Relaxed surfaces of OS8Ba21Se6F12 (P-31m)

Miller indices refer to the conventional cell with roughly a = 7.8 Å, c = 25.9 Å. A slab's termination, or an adsorbate's site, needn't be the most stable one. Unless it was free, the lattice is the bulk crystal's, which may come from another functional.

A (2-1-14) slab with H2O added as an adsorbate (Ba63F36H2O4S24Se18), relaxed in RPBE with the first 96 atoms held:
147
Lattice="13.7637 0 0 0 30.7232 0 0 0 25.4035" pbc="T T F"
F 0 8.93 6.894
F 4.588 8.933 6.895
F 9.176 8.933 6.895
S 0 5.211 7.391
S 4.581 5.219 7.393
S 9.182 5.219 7.393
Ba 2.294 7.534 7.358
Ba 6.882 7.537 7.359
Ba 11.47 7.534 7.358
Se 0 0.475 7.52
Se 4.601 0.587 7.542
Se 9.163 0.587 7.542
Ba 2.289 2.985 7.516
Ba 6.882 3 7.517
Ba 11.475 2.985 7.516
F 2.292 12.694 7.669
F 6.882 12.69 7.666
F 11.472 12.694 7.669
Ba 6.882 28.858 7.825
Ba 2.448 29.003 7.848
Ba 11.315 29.003 7.848
S 4.561 26.686 8.092
S 9.203 26.686 8.092
Ba 0 11.278 8.21
Ba 4.585 11.278 8.211
Ba 9.178 11.278 8.211
Se 0 21.906 8.268
Ba 2.067 24.473 8.299
Ba 11.696 24.473 8.299
Se 4.606 21.983 8.361
Se 9.158 21.983 8.361
Ba 6.882 19.612 8.529
Ba 2.295 19.634 8.576
Ba 11.468 19.634 8.576
Ba 6.882 24.375 8.69
O 0 25.905 8.65
F 2.294 9.812 8.817
F 6.882 9.813 8.818
F 11.47 9.812 8.817
S 0 17.3 8.803
S 4.59 17.29 8.772
S 9.174 17.29 8.772
Ba 2.29 15.039 8.992
Ba 6.882 15.029 8.983
Ba 11.474 15.039 8.992
F 0 13.582 9.647
F 4.585 13.582 9.647
F 9.178 13.582 9.647
F 2.291 6.925 9.959
F 6.882 6.925 9.958
F 11.472 6.925 9.959
Ba 0 5.421 10.578
Ba 4.584 5.425 10.577
Ba 9.179 5.425 10.577
S 2.29 3.152 10.686
S 6.882 3.166 10.696
S 11.474 3.152 10.686
F 0 10.656 10.83
F 4.587 10.655 10.832
F 9.177 10.655 10.832
Ba 0 0.847 10.909
Ba 4.601 0.875 10.937
Ba 9.163 0.875 10.937
Ba 0 26.734 11.044
Se 2.316 29.199 11.031
Se 11.448 29.199 11.031
Se 6.882 29.212 11.076
Ba 4.639 26.765 11.292
Ba 9.125 26.765 11.292
Ba 2.292 9.196 11.452
Ba 6.882 9.196 11.452
Ba 11.471 9.196 11.452
S 2.374 24.557 11.452
O 6.882 24.557 11.452
S 11.39 24.557 11.452
Ba 4.639 22.349 11.612
Ba 9.125 22.349 11.612
Se 6.882 19.903 11.827
Se 2.316 19.916 11.873
Se 11.448 19.916 11.873
Ba 0 22.381 11.859
Ba 0 17.545 11.995
Ba 4.601 17.516 11.966
Ba 9.163 17.516 11.966
F 0 7.736 12.073
F 4.587 7.736 12.072
F 9.177 7.736 12.072
S 2.29 15.24 12.217
S 6.882 15.226 12.208
S 11.474 15.24 12.217
Ba 0 12.97 12.325
Ba 4.584 12.966 12.326
Ba 9.179 12.966 12.326
F 2.291 11.466 12.944
F 6.882 11.466 12.946
F 11.472 11.466 12.944
F 0 4.81 13.256
F 4.586 4.813 13.257
F 9.178 4.813 13.257
Ba 2.288 3.357 13.911
Ba 6.882 3.377 13.919
Ba 11.475 3.357 13.911
S 0 1.083 14.1
S 4.575 1.117 14.123
S 9.188 1.117 14.123
F 2.293 8.581 14.086
F 6.882 8.581 14.085
F 11.47 8.581 14.086
Ba 6.882 24.709 14.182
O 0 23.201 14.257
Ba 2.292 29.485 14.332
Ba 11.471 29.485 14.332
Ba 6.882 29.585 14.433
Ba 2.067 24.637 14.61
Ba 11.696 24.637 14.609
Se 4.593 27.096 14.561
Se 9.169 27.096 14.563
Se -0.001 27.204 14.63
Ba 0 7.115 14.694
Ba 4.584 7.116 14.693
Ba 9.18 7.116 14.693
S 4.561 22.423 14.807
S 9.203 22.423 14.806
Ba 2.447 20.11 15.054
Ba 11.316 20.109 15.054
Ba 6.882 20.249 15.08
F 2.29 5.702 15.231
F 6.882 5.707 15.234
F 11.473 5.702 15.232
Ba 2.289 15.405 15.388
Ba 6.882 15.389 15.387
Ba 11.475 15.405 15.388
Se 4.6 17.805 15.361
Se 9.164 17.805 15.361
Se 0 17.916 15.384
Ba 2.294 10.859 15.546
Ba 6.882 10.855 15.545
Ba 11.47 10.859 15.546
S 0 13.182 15.511
S 4.581 13.173 15.51
S 9.183 13.173 15.51
F 0 9.463 16.007
F 4.587 9.461 16.007
F 9.176 9.461 16.007
H 7.644 27.649 16.621
H 6.102 27.651 16.622
O 6.874 28.158 16.968

A (2-1-14) slab with H2O added as an adsorbate (Ba63F36H2O4S24Se18), relaxed in RPBE with the first 96 atoms held:
147
Lattice="13.7637 0 0 0 30.7232 0 0 0 25.4035" pbc="T T F"
F 0 8.93 6.894
F 4.588 8.933 6.895
F 9.176 8.933 6.895
S 0 5.211 7.391
S 4.581 5.219 7.393
S 9.182 5.219 7.393
Ba 2.294 7.534 7.358
Ba 6.882 7.537 7.359
Ba 11.47 7.534 7.358
Se 0 0.475 7.52
Se 4.601 0.587 7.542
Se 9.163 0.587 7.542
Ba 2.289 2.985 7.516
Ba 6.882 3 7.517
Ba 11.475 2.985 7.516
F 2.292 12.694 7.669
F 6.882 12.69 7.666
F 11.472 12.694 7.669
Ba 6.882 28.858 7.825
Ba 2.448 29.003 7.848
Ba 11.315 29.003 7.848
S 4.561 26.686 8.092
S 9.203 26.686 8.092
Ba 0 11.278 8.21
Ba 4.585 11.278 8.211
Ba 9.178 11.278 8.211
Se 0 21.906 8.268
Ba 2.067 24.473 8.299
Ba 11.696 24.473 8.299
Se 4.606 21.983 8.361
Se 9.158 21.983 8.361
Ba 6.882 19.612 8.529
Ba 2.295 19.634 8.576
Ba 11.468 19.634 8.576
Ba 6.882 24.375 8.69
O 0 25.905 8.65
F 2.294 9.812 8.817
F 6.882 9.813 8.818
F 11.47 9.812 8.817
S 0 17.3 8.803
S 4.59 17.29 8.772
S 9.174 17.29 8.772
Ba 2.29 15.039 8.992
Ba 6.882 15.029 8.983
Ba 11.474 15.039 8.992
F 0 13.582 9.647
F 4.585 13.582 9.647
F 9.178 13.582 9.647
F 2.291 6.925 9.959
F 6.882 6.925 9.958
F 11.472 6.925 9.959
Ba 0 5.421 10.578
Ba 4.584 5.425 10.577
Ba 9.179 5.425 10.577
S 2.29 3.152 10.686
S 6.882 3.166 10.696
S 11.474 3.152 10.686
F 0 10.656 10.83
F 4.587 10.655 10.832
F 9.177 10.655 10.832
Ba 0 0.847 10.909
Ba 4.601 0.875 10.937
Ba 9.163 0.875 10.937
Ba 0 26.734 11.044
Se 2.316 29.199 11.031
Se 11.448 29.199 11.031
Se 6.882 29.212 11.076
Ba 4.639 26.765 11.292
Ba 9.125 26.765 11.292
Ba 2.292 9.196 11.452
Ba 6.882 9.196 11.452
Ba 11.471 9.196 11.452
S 2.374 24.557 11.452
O 6.882 24.557 11.452
S 11.39 24.557 11.452
Ba 4.639 22.349 11.612
Ba 9.125 22.349 11.612
Se 6.882 19.903 11.827
Se 2.316 19.916 11.873
Se 11.448 19.916 11.873
Ba 0 22.381 11.859
Ba 0 17.545 11.995
Ba 4.601 17.516 11.966
Ba 9.163 17.516 11.966
F 0 7.736 12.073
F 4.587 7.736 12.072
F 9.177 7.736 12.072
S 2.29 15.24 12.217
S 6.882 15.226 12.208
S 11.474 15.24 12.217
Ba 0 12.97 12.325
Ba 4.584 12.966 12.326
Ba 9.179 12.966 12.326
F 2.291 11.466 12.944
F 6.882 11.466 12.946
F 11.472 11.466 12.944
F 0.001 4.804 13.244
F 4.585 4.8 13.264
F 9.181 4.799 13.262
Ba 6.882 3.365 13.922
Ba 2.293 3.392 13.964
Ba 11.471 3.389 13.958
S 13.759 0.976 14.077
S 4.582 1.097 14.145
S 9.181 1.097 14.144
F 2.293 8.603 14.082
F 6.883 8.594 14.082
F 11.471 8.6 14.083
Ba 6.881 24.729 14.212
O -0.001 23.199 14.257
Ba 2.319 29.441 14.319
Ba 11.443 29.44 14.319
Ba 6.881 29.51 14.374
Se 4.617 27.117 14.545
Se 9.146 27.116 14.545
Ba 2.069 24.631 14.607
Ba 11.694 24.631 14.607
Ba 0.001 7.105 14.7
Ba 4.594 7.131 14.688
Ba 9.172 7.13 14.689
Se 0 27.189 14.652
S 4.558 22.425 14.813
S 9.204 22.425 14.813
Ba 2.446 20.108 15.054
Ba 11.317 20.109 15.054
Ba 6.882 20.251 15.078
F 6.884 5.704 15.234
F 2.338 5.763 15.197
F 11.43 5.754 15.198
Ba 2.288 15.405 15.387
Ba 6.882 15.392 15.386
Ba 11.475 15.405 15.387
Se 4.601 17.807 15.363
Se 9.163 17.807 15.363
Se 0 17.917 15.386
Ba 2.292 10.857 15.546
Ba 6.883 10.864 15.547
Ba 11.472 10.857 15.546
S 0 13.184 15.512
S 4.581 13.178 15.51
S 9.183 13.178 15.51
H 0.027 2.231 15.762
F 0 9.458 16.016
F 4.592 9.471 16.014
F 9.173 9.469 16.014
O 0.057 3.103 16.273
H 0.068 2.861 17.212

A (2-1-14) slab with H2O added as an adsorbate (Ba63F36H2O4S24Se18), relaxed in RPBE with the first 96 atoms held:
147
Lattice="13.7637 0 0 0 30.7232 0 0 0 25.4035" pbc="T T F"
F 0 8.93 6.894
F 4.588 8.933 6.895
F 9.176 8.933 6.895
S 0 5.211 7.391
S 4.581 5.219 7.393
S 9.182 5.219 7.393
Ba 2.294 7.534 7.358
Ba 6.882 7.537 7.359
Ba 11.47 7.534 7.358
Se 0 0.475 7.52
Se 4.601 0.587 7.542
Se 9.163 0.587 7.542
Ba 2.289 2.985 7.516
Ba 6.882 3 7.517
Ba 11.475 2.985 7.516
F 2.292 12.694 7.669
F 6.882 12.69 7.666
F 11.472 12.694 7.669
Ba 6.882 28.858 7.825
Ba 2.448 29.003 7.848
Ba 11.315 29.003 7.848
S 4.561 26.686 8.092
S 9.203 26.686 8.092
Ba 0 11.278 8.21
Ba 4.585 11.278 8.211
Ba 9.178 11.278 8.211
Se 0 21.906 8.268
Ba 2.067 24.473 8.299
Ba 11.696 24.473 8.299
Se 4.606 21.983 8.361
Se 9.158 21.983 8.361
Ba 6.882 19.612 8.529
Ba 2.295 19.634 8.576
Ba 11.468 19.634 8.576
Ba 6.882 24.375 8.69
O 0 25.905 8.65
F 2.294 9.812 8.817
F 6.882 9.813 8.818
F 11.47 9.812 8.817
S 0 17.3 8.803
S 4.59 17.29 8.772
S 9.174 17.29 8.772
Ba 2.29 15.039 8.992
Ba 6.882 15.029 8.983
Ba 11.474 15.039 8.992
F 0 13.582 9.647
F 4.585 13.582 9.647
F 9.178 13.582 9.647
F 2.291 6.925 9.959
F 6.882 6.925 9.958
F 11.472 6.925 9.959
Ba 0 5.421 10.578
Ba 4.584 5.425 10.577
Ba 9.179 5.425 10.577
S 2.29 3.152 10.686
S 6.882 3.166 10.696
S 11.474 3.152 10.686
F 0 10.656 10.83
F 4.587 10.655 10.832
F 9.177 10.655 10.832
Ba 0 0.847 10.909
Ba 4.601 0.875 10.937
Ba 9.163 0.875 10.937
Ba 0 26.734 11.044
Se 2.316 29.199 11.031
Se 11.448 29.199 11.031
Se 6.882 29.212 11.076
Ba 4.639 26.765 11.292
Ba 9.125 26.765 11.292
Ba 2.292 9.196 11.452
Ba 6.882 9.196 11.452
Ba 11.471 9.196 11.452
S 2.374 24.557 11.452
O 6.882 24.557 11.452
S 11.39 24.557 11.452
Ba 4.639 22.349 11.612
Ba 9.125 22.349 11.612
Se 6.882 19.903 11.827
Se 2.316 19.916 11.873
Se 11.448 19.916 11.873
Ba 0 22.381 11.859
Ba 0 17.545 11.995
Ba 4.601 17.516 11.966
Ba 9.163 17.516 11.966
F 0 7.736 12.073
F 4.587 7.736 12.072
F 9.177 7.736 12.072
S 2.29 15.24 12.217
S 6.882 15.226 12.208
S 11.474 15.24 12.217
Ba 0 12.97 12.325
Ba 4.584 12.966 12.326
Ba 9.179 12.966 12.326
F 2.291 11.466 12.944
F 6.882 11.466 12.946
F 11.472 11.466 12.944
F 9.179 4.802 13.243
F 4.583 4.8 13.263
F 13.761 4.798 13.261
Ba 2.289 3.354 13.912
Ba 6.877 3.404 13.975
Ba 11.475 3.386 13.952
S 9.187 0.993 14.114
S 4.596 1.096 14.144
S 13.759 1.086 14.109
F 2.291 8.595 14.083
F 6.883 8.604 14.081
F 11.468 8.598 14.083
Ba 6.882 24.728 14.212
O 0 23.199 14.257
Ba 11.493 29.441 14.318
Ba 2.296 29.483 14.329
Ba 6.858 29.469 14.366
Se 4.598 27.116 14.543
Se 9.156 27.116 14.545
Ba 2.072 24.631 14.607
Ba 11.696 24.632 14.607
Se 0.014 27.189 14.648
Ba 0.005 7.128 14.69
Ba 4.575 7.133 14.688
Ba 9.176 7.103 14.702
S 4.562 22.426 14.813
S 9.205 22.426 14.812
Ba 2.447 20.11 15.054
Ba 11.318 20.11 15.054
Ba 6.883 20.251 15.078
F 2.288 5.7 15.23
F 11.512 5.75 15.197
F 6.832 5.772 15.194
Ba 2.289 15.407 15.387
Ba 6.882 15.39 15.387
Ba 11.475 15.405 15.388
Se 4.601 17.808 15.362
Se 9.163 17.807 15.363
Se 0 17.919 15.386
Ba 2.293 10.868 15.548
Ba 6.884 10.854 15.544
Ba 11.467 10.856 15.545
S 0 13.187 15.512
S 4.58 13.179 15.511
S 9.183 13.175 15.512
H 9.114 2.256 15.795
F 0.002 9.471 16.015
F 4.583 9.471 16.014
F 9.176 9.454 16.016
O 9.047 3.132 16.297
H 9.024 2.893 17.236
